Relaxed structures: Im-3m Li(110) on Pm-3m MgPd(110)

18 cells of Li(110) on 11 of MgPd(110), with [2-21] along [1-13]; the film is strained by +0.0% and +0.0% in the plane and +0.0% along its normal. The learned potential PET-MAD placed the film on the substrate, for up to three pairs of terminations. DFT then relaxed up to 6 Å on each side of the interface, with the rest of the substrate held and the rest of the film rigid, and the same atoms of each slab alone.

The interface (Li90Mg66Pd66), relaxed in r2SCAN+rVV10:
222
Lattice="-9.4266 -4.4437 0 6.2844 -13.3312 0 0 0 38.4" pbc="T T F"
Mg -3.143 -15.552 7.649
Mg -0.001 -15.552 7.649
Mg -3.143 -11.108 7.649
Mg 0 -11.108 7.649
Mg 3.142 -11.108 7.649
Mg -6.285 -6.664 7.649
Mg -3.143 -6.664 7.649
Mg 0 -6.664 7.649
Mg 3.142 -6.664 7.649
Mg -3.143 -2.22 7.649
Mg 0 -2.22 7.649
Pd -4.713 -13.33 7.878
Pd -1.571 -13.33 7.878
Pd 1.571 -13.33 7.878
Pd 4.714 -13.33 7.878
Pd -4.713 -8.887 7.878
Pd -1.571 -8.887 7.878
Pd 1.571 -8.887 7.878
Pd -7.855 -4.443 7.878
Pd -4.713 -4.443 7.878
Pd -1.571 -4.443 7.878
Pd 1.571 -4.443 7.878
Pd -1.571 -15.554 9.939
Pd -4.713 -11.111 9.939
Pd -1.571 -11.111 9.939
Pd 1.571 -11.111 9.939
Pd 4.714 -11.111 9.939
Pd -7.855 -6.667 9.939
Pd -4.713 -6.667 9.939
Pd -1.571 -6.667 9.939
Pd 1.571 -6.667 9.939
Pd -4.713 -2.223 9.939
Pd -1.571 -2.223 9.939
Mg -3.142 -13.333 9.974
Mg 0 -13.333 9.974
Mg 3.142 -13.333 9.974
Mg -6.284 -8.889 9.974
Mg -3.142 -8.889 9.974
Mg 0 -8.889 9.974
Mg 3.142 -8.889 9.974
Mg -6.284 -4.445 9.974
Mg -3.142 -4.445 9.974
Mg 0 -4.445 9.974
Mg 0 -0.001 9.974
Mg -3.142 -15.553 12.158
Mg 0 -15.553 12.158
Pd -4.713 -13.331 12.158
Pd -1.571 -13.331 12.158
Pd 1.571 -13.331 12.158
Pd 4.713 -13.331 12.158
Mg -3.142 -11.109 12.158
Mg 0 -11.109 12.158
Mg 3.142 -11.109 12.158
Pd -4.713 -8.888 12.158
Pd -1.571 -8.887 12.158
Pd 1.571 -8.887 12.158
Mg -6.284 -6.666 12.158
Mg -3.142 -6.666 12.158
Mg 0 -6.666 12.158
Mg 3.142 -6.666 12.158
Pd -7.856 -4.444 12.158
Pd -4.713 -4.444 12.158
Pd -1.571 -4.444 12.158
Pd 1.571 -4.444 12.158
Mg -3.142 -2.222 12.158
Mg 0 -2.222 12.158
Mg 6.28 -13.331 14.348
Mg 0.003 -4.441 14.35
Pd -1.558 -15.552 14.369
Pd 1.583 -15.546 14.389
Mg -3.129 -13.324 14.355
Mg 0.008 -13.329 14.379
Mg 3.141 -13.328 14.363
Pd -4.7 -11.106 14.37
Pd -1.567 -11.108 14.39
Pd 1.562 -11.111 14.378
Pd 4.716 -11.1 14.354
Mg -6.279 -8.886 14.354
Mg -3.137 -8.885 14.38
Mg -0.007 -8.893 14.37
Mg 3.14 -8.886 14.353
Pd -7.842 -6.658 14.368
Pd -4.717 -6.667 14.382
Pd -1.575 -6.665 14.378
Pd 1.565 -6.668 14.356
Mg -6.27 -4.437 14.357
Mg -3.149 -4.447 14.359
Pd -1.588 -2.227 14.372
Pd -4.702 -13.311 16.522
Pd 4.714 -13.332 16.536
Pd 1.577 -8.907 16.546
Pd -1.571 -4.463 16.522
Pd -7.849 -4.424 16.512
Pd 1.578 -4.439 16.528
Mg -3.141 -15.534 16.558
Mg 0.026 -15.536 16.626
Pd -1.57 -13.319 16.558
Pd 1.598 -13.327 16.577
Mg -3.127 -11.088 16.638
Mg 3.152 -11.112 16.571
Pd -4.734 -8.877 16.558
Pd -1.561 -8.886 16.584
Mg -3.166 -6.67 16.627
Mg 0.017 -6.689 16.586
Mg 3.13 -6.662 16.556
Mg -6.279 -6.649 16.634
Pd -4.705 -4.434 16.556
Mg -0.008 -2.222 16.552
Mg -0.007 -11.111 16.657
Mg -3.136 -2.224 16.658
Mg -3.092 -17.701 18.715
Pd 4.718 -11.129 18.739
Mg 3.214 -8.9 18.738
Mg 0.006 -4.552 18.704
Mg -6.346 -4.431 18.733
Pd -1.627 -15.451 18.77
Mg 3.212 -13.418 18.826
Mg -3.198 -13.263 18.767
Mg 0.028 -13.312 18.77
Pd 1.691 -11.14 18.821
Pd -4.833 -11.026 18.754
Mg -3.191 -8.876 18.782
Mg 0.076 -8.927 18.82
Mg -6.339 -8.772 18.794
Pd -7.984 -6.663 18.765
Pd -1.544 -6.746 18.78
Pd 1.637 -6.701 18.794
Mg -3.071 -4.423 18.75
Pd -1.425 -2.229 18.84
Pd -1.589 -11.094 18.979
Pd -4.708 -6.564 18.96
Pd -4.736 -2.279 18.965
Li -3.379 -15.281 20.937
Li 0.127 -6.741 20.928
Li -0.608 -15.934 21.032
Li 3.312 -11.531 20.996
Li -3.702 -11.181 20.985
Li 0.381 -11.063 21.017
Li -6.505 -10.45 21.04
Li -6.917 -6.338 20.999
Li -2.569 -6.154 21.047
Li -2.776 -2.487 20.998
Li -1.532 -12.991 21.15
Li -4.776 -4.457 21.109
Li 0.064 -3.383 21.141
Li 1.451 -14.023 21.183
Li -1.672 -9.163 21.176
Li 2.178 -8.78 21.239
Li -4.637 -7.992 21.202
Li -0.687 -0.588 21.233
Li -4.181 -13.144 23.332
Li -7.473 -4.573 23.448
Li -7.048 -8.18 23.485
Li -2.45 -4.157 23.512
Li -1.441 -14.513 23.641
Li 3.462 -13.928 23.551
Li 0.775 -12.536 23.635
Li -1.836 -11.105 23.572
Li -4.41 -9.626 23.619
Li 0.353 -9.012 23.582
Li -4.843 -6.075 23.602
Li 0.102 -5.624 23.598
Li -5.06 -2.654 23.583
Li 5.644 -11.986 23.657
Li 2.934 -10.549 23.7
Li -2.248 -7.578 23.655
Li 2.705 -7.127 23.732
Li -0.234 -2.147 23.761
Li -1.302 -16.233 26.052
Li -3.921 -14.751 26.052
Li 0.967 -14.258 26.052
Li -1.651 -12.776 26.052
Li 3.236 -12.283 26.052
Li -4.27 -11.295 26.052
Li 0.618 -10.801 26.052
Li -6.888 -9.814 26.052
Li -2.001 -9.32 26.052
Li 2.887 -8.826 26.052
Li -4.619 -7.839 26.052
Li 0.269 -7.345 26.052
Li -7.238 -6.357 26.052
Li -2.35 -5.864 26.052
Li -4.968 -4.383 26.052
Li -0.08 -3.889 26.052
Li -2.699 -2.408 26.052
Li -0.429 -0.433 26.052
Li -3.748 -16.477 28.469
Li -1.478 -14.502 28.469
Li 3.41 -14.008 28.469
Li -4.097 -13.021 28.469
Li 0.791 -12.527 28.469
Li -1.827 -11.046 28.469
Li 3.06 -10.552 28.469
Li -4.446 -9.565 28.469
Li 0.442 -9.071 28.469
Li -7.064 -8.083 28.469
Li -2.177 -7.59 28.469
Li 2.711 -7.096 28.469
Li -4.795 -6.108 28.469
Li 0.093 -5.615 28.469
Li -7.414 -4.627 28.469
Li -2.526 -4.133 28.469
Li -5.144 -2.652 28.469
Li -0.256 -2.158 28.469
Li -1.31 -16.229 30.831
Li -3.929 -14.748 30.831
Li 0.959 -14.254 30.831
Li -1.659 -12.773 30.831
Li 3.228 -12.279 30.831
Li -4.278 -11.292 30.831
Li 0.61 -10.798 30.831
Li -2.009 -9.317 30.831
Li 2.879 -8.823 30.831
Li -4.627 -7.836 30.831
Li 0.261 -7.342 30.831
Li -7.246 -6.354 30.831
Li -2.358 -5.861 30.831
Li 2.53 -5.367 30.831
Li -4.976 -4.379 30.831
Li -0.088 -3.886 30.831
Li -2.707 -2.404 30.831
Li -0.438 -0.429 30.831

The strained slab of Im-3m Li(110) alone (Li90), relaxed in r2SCAN+rVV10:
90
Lattice="-9.4266 -4.4437 0 6.2844 -13.3312 0 0 0 23.04" pbc="T T F"
Li -1.296 -16.231 6.745
Li -3.914 -14.75 6.745
Li 0.974 -14.256 6.745
Li -1.645 -12.775 6.745
Li 3.243 -12.281 6.745
Li -4.263 -11.293 6.745
Li 0.625 -10.8 6.745
Li -6.882 -9.812 6.745
Li -1.994 -9.318 6.745
Li 2.894 -8.825 6.745
Li -4.612 -7.837 6.745
Li 0.275 -7.343 6.745
Li -7.231 -6.356 6.745
Li -2.343 -5.862 6.745
Li -4.962 -4.381 6.745
Li -0.074 -3.887 6.745
Li -2.692 -2.406 6.745
Li -0.423 -0.431 6.745
Li -3.732 -16.479 9.105
Li -1.463 -14.504 9.105
Li 3.425 -14.01 9.105
Li -4.082 -13.022 9.105
Li 0.806 -12.529 9.105
Li -1.812 -11.047 9.105
Li 3.076 -10.554 9.105
Li -4.431 -9.566 9.105
Li 0.457 -9.072 9.105
Li -7.049 -8.085 9.105
Li -2.161 -7.591 9.105
Li 2.727 -7.097 9.105
Li -4.78 -6.11 9.105
Li 0.108 -5.616 9.105
Li -7.398 -4.629 9.105
Li -2.51 -4.135 9.105
Li -5.129 -2.654 9.105
Li -0.241 -2.16 9.105
Li -1.286 -16.235 11.517
Li -3.905 -14.753 11.517
Li 0.983 -14.26 11.517
Li -1.635 -12.778 11.517
Li 3.252 -12.285 11.517
Li -4.254 -11.297 11.517
Li 0.634 -10.804 11.517
Li -6.873 -9.816 11.517
Li -1.985 -9.322 11.517
Li 2.903 -8.829 11.517
Li -4.603 -7.841 11.517
Li 0.285 -7.347 11.517
Li -7.222 -6.36 11.517
Li -2.334 -5.866 11.517
Li -4.952 -4.385 11.517
Li -0.064 -3.891 11.517
Li -2.683 -2.41 11.517
Li -0.414 -0.435 11.517
Li -3.732 -16.479 13.933
Li -1.462 -14.504 13.933
Li 3.425 -14.011 13.933
Li -4.081 -13.023 13.933
Li 0.807 -12.529 13.933
Li -1.812 -11.048 13.933
Li 3.076 -10.554 13.933
Li -4.43 -9.567 13.933
Li 0.458 -9.073 13.933
Li -7.049 -8.086 13.933
Li -2.161 -7.592 13.933
Li 2.727 -7.098 13.933
Li -4.779 -6.111 13.933
Li 0.109 -5.617 13.933
Li -7.398 -4.629 13.933
Li -2.51 -4.136 13.933
Li -5.128 -2.654 13.933
Li -0.241 -2.16 13.933
Li -1.294 -16.232 16.295
Li -3.913 -14.75 16.295
Li 0.975 -14.257 16.295
Li -1.644 -12.775 16.295
Li 3.244 -12.282 16.295
Li -4.262 -11.294 16.295
Li 0.626 -10.8 16.295
Li -6.881 -9.813 16.295
Li -1.993 -9.319 16.295
Li 2.895 -8.825 16.295
Li -4.611 -7.838 16.295
Li 0.277 -7.344 16.295
Li -7.23 -6.357 16.295
Li -2.342 -5.863 16.295
Li -4.96 -4.382 16.295
Li -0.072 -3.888 16.295
Li -2.691 -2.407 16.295
Li -0.422 -0.432 16.295
